Relaxed surfaces of SnLa3 (Pm-3m)

Miller indices refer to the conventional cell with roughly a = 5.1 Å. A slab's termination, or an adsorbate's site, needn't be the most stable one. Unless it was free, the lattice is the bulk crystal's, which may come from another functional.

A (100) slab (9 La and 3 Sn atoms, net moment 1.3 μB), relaxed in r2SCAN with the first 4 atoms held:
12
Lattice="5.0468 0 0 0 5.0468 0 0 0 28.2571" pbc="T T F"
La 2.523 0 12.867
La 0 2.523 12.867
Sn 0 0 15.39
La 2.523 2.523 15.39
La 2.523 0 7.927
La 0 2.523 7.927
Sn 0 0 10.275
La 2.523 2.523 10.363
La 2.523 0 17.985
La 0 2.523 17.985
Sn 0 0 20.352
La 2.523 2.523 20.871

A (111) slab (12 La and 4 Sn atoms, net moment 1.3 μB), relaxed in r2SCAN:
16
Lattice="7.1373 0 0 3.5687 6.1811 0 0 0 24.3814" pbc="T T F"
La 5.449 3.146 7.814
La 8.826 3.146 7.814
La 7.137 6.07 7.814
Sn 0 0 7.916
La 1.783 1.03 10.714
La 5.354 1.03 10.714
La 3.569 4.122 10.714
Sn 7.137 4.121 10.677
Sn 3.569 2.06 13.705
La 7.137 2.059 13.667
La 5.352 5.151 13.667
La 8.923 5.151 13.667
Sn 0 0 16.465
La 3.569 0.111 16.568
La 1.88 3.035 16.568
La 5.257 3.035 16.568

A (110) slab (18 La and 6 Sn atoms, net moment 0.2 μB), relaxed in r2SCAN:
24
Lattice="7.1373 0 0 0 10.0937 0 0 0 26.346" pbc="T T F"
La 1.529 7.57 7.993
La 5.608 7.57 7.993
La 3.569 0.204 9.682
La 3.569 4.842 9.682
Sn 0 5.162 9.682
Sn 0 9.979 9.682
La 1.759 2.523 11.285
La 5.378 2.523 11.285
La 1.834 7.57 11.406
La 5.304 7.57 11.406
La 0 0 13.173
Sn 3.569 0 13.173
La 0 5.047 13.173
Sn 3.569 5.047 13.173
La 1.834 2.523 14.94
La 5.304 2.523 14.94
La 1.759 7.57 15.061
La 5.378 7.57 15.061
Sn 0 0.115 16.664
Sn 0 4.932 16.664
La 3.569 5.251 16.664
La 3.569 9.889 16.664
La 1.529 2.523 18.353
La 5.608 2.523 18.353

A (221) slab (21 La and 7 Sn atoms, net moment 5.2 μB), relaxed in r2SCAN:
28
Lattice="7.1373 0 0 3.5687 10.706 0 0 0 27.4159" pbc="T T F"
La 3.44 1.685 7.984
La 3.431 9.932 8.786
Sn 7.008 9.375 8.902
La 5.132 6.611 9.409
La 8.888 6.615 9.412
La 7.015 3.141 10.036
Sn 3.444 3.672 10.44
La 1.68 0.647 11.282
La 5.203 0.637 11.276
Sn 3.441 8.341 11.911
La 7.009 8.233 12.172
La 5.25 5.366 12.829
La 8.77 5.361 12.824
La 3.44 2.379 13.708
Sn 7.007 2.379 13.708
La 5.201 10.103 14.592
La 8.818 10.098 14.587
La 3.44 7.232 15.244
Sn 7.01 7.123 15.505
La 1.68 4.111 16.134
La 5.203 4.121 16.14
Sn 3.444 1.086 16.976
La 7.015 1.618 17.38
La 5.319 8.849 18.004
La 8.701 8.854 18.007
Sn 3.439 6.089 18.514
La 6.999 5.532 18.63
La 3.44 3.073 19.432
